Relaxed structures: Fd-3m PrMg2(110) on P4/mmm NbRu(101)

1 cell of PrMg2(110) on 4 of NbRu(101), with [1-10] along [010]; the film is strained by +4.9% and −1.1% in the plane and −1.0% along its normal. The learned potential PET-MAD placed the film on the substrate, for up to three pairs of terminations. DFT then relaxed up to 6 Å on each side of the interface, with the rest of the substrate held and the rest of the film rigid, and the same atoms of each slab alone.

The interface (16 Mg, 24 Nb, 8 Pr and 24 Ru atoms), relaxed in r2SCAN+rVV10:
72
Lattice="6.0773 0 0 0 9.118 0 0 0 38.4" pbc="T T F"
Nb 0.001 3.106 7.519
Nb 3.039 3.106 7.519
Nb 0.001 7.665 7.519
Nb 3.039 7.665 7.519
Ru 1.526 0.832 7.752
Ru 4.564 0.832 7.752
Ru 1.526 5.391 7.752
Ru 4.564 5.391 7.752
Ru 1.518 3.11 9.735
Ru 4.557 3.11 9.735
Ru 1.518 7.669 9.735
Ru 4.557 7.669 9.735
Nb 0.002 0.823 9.823
Nb 3.041 0.823 9.823
Nb 0.002 5.382 9.823
Nb 3.041 5.382 9.823
Ru 1.519 0.763 12.068
Ru 4.558 0.763 12.068
Nb 0 3.042 12.068
Nb 3.039 3.042 12.068
Ru 1.519 5.322 12.068
Ru 4.558 5.322 12.068
Nb 0 7.601 12.068
Nb 3.039 7.601 12.068
Nb 0 0.177 14.201
Nb 3.038 0.178 14.202
Nb -0.001 4.741 14.224
Nb 3.038 4.731 14.224
Ru 1.522 2.439 14.461
Ru 4.554 2.439 14.461
Ru 1.516 6.995 14.464
Ru 4.561 6.995 14.464
Nb 3.038 6.956 16.55
Ru 1.52 0.135 16.578
Ru 4.557 0.134 16.578
Nb 0 2.429 16.55
Nb 3.039 2.42 16.579
Ru 1.519 4.693 16.61
Ru 4.558 4.693 16.61
Nb 0 6.961 16.577
Ru 1.498 2.471 18.679
Ru 4.579 2.471 18.679
Ru 1.541 6.938 18.68
Ru 4.536 6.938 18.68
Nb 3.039 0.125 18.839
Nb 0 0.152 18.832
Nb 0 4.646 18.972
Nb 3.039 4.751 18.962
Mg 3.039 2.287 20.82
Mg 6.077 7.126 20.819
Pr 0 1.492 21.691
Pr 3.038 7.931 21.699
Mg 1.519 4.714 21.826
Mg 4.559 4.714 21.826
Mg 3.04 2.522 23.6
Mg 0.001 6.931 23.6
Mg 1.519 0.168 24.964
Mg 4.559 0.168 24.964
Pr 0.002 3.65 24.986
Pr 3.039 5.804 24.992
Mg 3.039 2.448 26.517
Mg 0.001 7.007 26.517
Mg 1.521 4.73 28.003
Mg 4.561 4.723 28.002
Pr 6.076 1.414 28.113
Pr 3.038 8.043 28.104
Mg 3.038 2.525 29.619
Mg 0.001 6.921 29.623
Pr 6.072 3.464 30.835
Pr 3.041 5.977 30.842
Mg 1.518 0.166 30.915
Mg 4.553 0.165 30.918

The strained slab of Fd-3m PrMg2(110) alone (16 Mg and 8 Pr atoms), relaxed in r2SCAN+rVV10:
24
Lattice="6.0773 0 0 0 9.118 0 0 0 24" pbc="T T F"
Mg 3.042 2.192 6.846
Mg 0.001 7.278 6.847
Mg 1.522 4.735 8.152
Mg 4.56 4.735 8.151
Pr 0.003 1.347 8.454
Pr 3.041 8.124 8.457
Mg 3.041 2.472 9.8
Mg 0.002 6.999 9.801
Pr 0.003 3.688 11.243
Pr 3.041 5.782 11.246
Mg 1.521 0.178 11.369
Mg 4.561 0.177 11.369
Mg 3.041 2.456 12.805
Mg 0.003 7.015 12.805
Mg 1.523 4.738 14.29
Mg 4.563 4.731 14.289
Pr 0.001 1.422 14.4
Pr 3.04 8.05 14.391
Mg 3.04 2.533 15.906
Mg 0.003 6.928 15.91
Pr 6.074 3.472 17.122
Pr 3.043 5.984 17.129
Mg 1.52 0.174 17.202
Mg 4.555 0.173 17.205

The interface (16 Mg, 24 Nb, 8 Pr and 24 Ru atoms), relaxed in r2SCAN+rVV10:
72
Lattice="6.0773 0 0 0 9.118 0 0 0 38.4" pbc="T T F"
Nb 0.001 3.106 7.188
Nb 3.039 3.106 7.188
Nb 0.001 7.665 7.188
Nb 3.039 7.665 7.188
Ru 1.526 0.832 7.42
Ru 4.564 0.832 7.42
Ru 1.526 5.391 7.42
Ru 4.564 5.391 7.42
Ru 1.518 3.11 9.404
Ru 4.557 3.11 9.404
Ru 1.518 7.669 9.404
Ru 4.557 7.669 9.404
Nb 0.002 0.823 9.491
Nb 3.041 0.823 9.491
Nb 0.002 5.382 9.491
Nb 3.041 5.382 9.491
Ru 1.519 0.763 11.736
Ru 4.558 0.763 11.736
Nb 0 3.042 11.736
Nb 3.039 3.042 11.736
Ru 1.519 5.322 11.736
Ru 4.558 5.322 11.736
Nb 0 7.601 11.736
Nb 3.039 7.601 11.736
Nb 0.002 0.172 13.88
Nb 3.037 0.172 13.88
Nb 3.039 4.729 13.877
Nb 6.076 4.729 13.877
Ru 1.519 2.434 14.13
Ru 4.558 2.431 14.129
Ru 1.519 6.992 14.127
Ru 4.558 6.992 14.132
Nb 0.007 2.392 16.228
Nb 3.032 2.392 16.228
Nb 0.002 6.949 16.223
Nb 3.037 6.95 16.223
Ru 1.52 0.11 16.281
Ru 4.558 0.097 16.286
Ru 1.519 4.692 16.294
Ru 4.557 4.669 16.26
Ru 4.558 2.425 18.307
Ru 4.558 6.926 18.324
Ru 1.519 2.409 18.379
Ru 1.52 6.965 18.366
Nb 3.089 0.109 18.57
Nb 6.028 0.109 18.57
Nb 0.027 4.669 18.574
Nb 3.011 4.67 18.574
Mg 3.039 6.843 20.692
Mg 6.076 6.843 20.692
Pr 4.558 3.032 21.015
Pr 1.519 0.977 21.114
Mg 1.519 4.454 21.852
Mg 4.557 8.953 22.142
Pr 4.556 5.59 23.682
Pr 1.517 7.872 23.838
Mg 0.004 2.172 23.89
Mg 3.03 2.174 23.889
Mg 1.516 4.494 25.165
Mg 4.556 8.983 25.245
Pr 1.518 1.015 26.803
Pr 4.552 3.297 26.801
Mg 0 6.716 26.769
Mg 3.038 6.711 26.769
Mg 1.517 4.446 28.284
Mg 4.556 8.976 28.287
Mg 6.072 2.154 29.849
Pr 4.558 5.604 29.804
Pr 1.513 7.821 29.802
Mg 3.033 2.149 29.85
Mg 1.518 4.595 31.258
Mg 4.554 8.826 31.261

The strained slab of Fd-3m PrMg2(110) alone (16 Mg and 8 Pr atoms), relaxed in r2SCAN+rVV10:
24
Lattice="6.0773 0 0 0 9.118 0 0 0 24" pbc="T T F"
Mg 3.031 6.739 6.824
Mg 6.07 6.739 6.824
Pr 1.512 0.91 6.942
Pr 4.551 3.45 6.942
Mg 1.512 4.388 8.101
Mg 4.551 9.09 8.101
Mg 3.031 2.181 9.732
Mg 6.07 2.181 9.733
Pr 4.551 5.61 9.682
Pr 1.512 7.872 9.682
Mg 1.512 4.47 11.188
Mg 4.551 9.011 11.19
Pr 1.514 1.041 12.745
Pr 4.548 3.323 12.743
Mg 3.034 6.737 12.711
Mg 6.073 6.742 12.711
Mg 1.513 4.473 14.226
Mg 4.551 9.002 14.229
Pr 4.553 5.631 15.746
Pr 1.509 7.848 15.743
Mg 3.029 2.176 15.792
Mg 6.067 2.181 15.791
Mg 1.514 4.622 17.2
Mg 4.55 8.853 17.203

The interface (16 Mg, 24 Nb, 8 Pr and 24 Ru atoms), relaxed in r2SCAN+rVV10:
72
Lattice="6.0773 0 0 0 9.118 0 0 0 38.4" pbc="T T F"
Nb 0.001 3.106 6.872
Nb 3.039 3.106 6.872
Nb 0.001 7.665 6.872
Nb 3.039 7.665 6.872
Ru 1.526 0.832 7.105
Ru 4.564 0.832 7.105
Ru 1.526 5.391 7.105
Ru 4.564 5.391 7.105
Ru 1.518 3.11 9.088
Ru 4.557 3.11 9.088
Ru 1.518 7.669 9.088
Ru 4.557 7.669 9.088
Nb 0.002 0.823 9.176
Nb 3.041 0.823 9.176
Nb 0.002 5.382 9.176
Nb 3.041 5.382 9.176
Ru 1.519 0.763 11.421
Ru 4.558 0.763 11.421
Nb 0 3.042 11.421
Nb 3.039 3.042 11.421
Ru 1.519 5.322 11.421
Ru 4.558 5.322 11.421
Nb 0 7.601 11.421
Nb 3.039 7.601 11.421
Nb 6.077 4.694 13.536
Nb 3.038 0.192 13.574
Nb 6.076 0.19 13.569
Nb 3.038 4.696 13.555
Ru 1.52 6.992 13.781
Ru 4.555 6.992 13.781
Ru 1.513 2.421 13.855
Ru 4.562 2.421 13.856
Ru 1.513 0.094 15.948
Ru 4.562 0.094 15.947
Ru 1.5 4.666 15.939
Ru 4.576 4.666 15.939
Nb 6.076 6.921 15.858
Nb 3.038 6.956 15.863
Nb 3.038 2.372 15.961
Nb 6.077 2.399 15.995
Ru 1.486 6.965 17.987
Ru 4.588 6.966 17.987
Ru 1.519 2.41 18.133
Ru 4.553 2.409 18.133
Nb 3.038 4.741 18.1
Nb 6.074 0.089 18.232
Nb 3.035 0.166 18.241
Nb 6.076 4.582 18.326
Mg 3.037 7.006 20.11
Mg 1.478 0.794 20.809
Mg 4.59 0.795 20.809
Pr 3.029 3.716 20.813
Pr 6.075 6.746 20.818
Mg 6.069 3.222 22.331
Mg 3.033 8.018 22.661
Pr 6.071 0.036 23.897
Mg 1.509 5.535 23.857
Mg 4.548 5.534 23.855
Pr 3.029 2.084 23.972
Mg 6.066 3.292 25.447
Mg 3.027 7.851 25.447
Mg 1.512 0.99 26.963
Mg 4.549 0.981 26.962
Pr 3.023 4.418 26.983
Pr 6.064 6.763 27.062
Mg 6.066 3.217 28.454
Mg 3.028 7.858 28.621
Pr 3.03 2.151 29.938
Pr 6.065 8.97 29.929
Mg 1.492 5.457 29.977
Mg 4.552 5.455 29.983
Mg 6.063 3.056 31.417

The strained slab of Fd-3m PrMg2(110) alone (16 Mg and 8 Pr atoms), relaxed in r2SCAN+rVV10:
24
Lattice="6.0773 0 0 0 9.118 0 0 0 25.6" pbc="T T F"
Mg 3.007 7.345 6.862
Mg 1.502 0.646 8.256
Mg 4.513 0.646 8.256
Pr 6.046 6.459 8.371
Pr 3.007 4.072 8.463
Mg 6.046 2.953 9.692
Mg 3.008 7.45 9.815
Pr 3.009 1.799 11.244
Mg 1.476 5.218 11.308
Mg 4.539 5.218 11.308
Pr 6.047 8.634 11.255
Mg 6.047 2.954 12.789
Mg 3.008 7.513 12.789
Mg 4.53 0.643 14.304
Mg 1.493 0.652 14.304
Pr 3.004 4.08 14.325
Pr 6.045 6.425 14.404
Mg 6.047 2.879 15.796
Mg 3.009 7.52 15.963
Pr 3.011 1.813 17.279
Mg 1.473 5.119 17.319
Mg 4.533 5.117 17.325
Pr 6.046 8.632 17.27
Mg 6.044 2.718 18.758
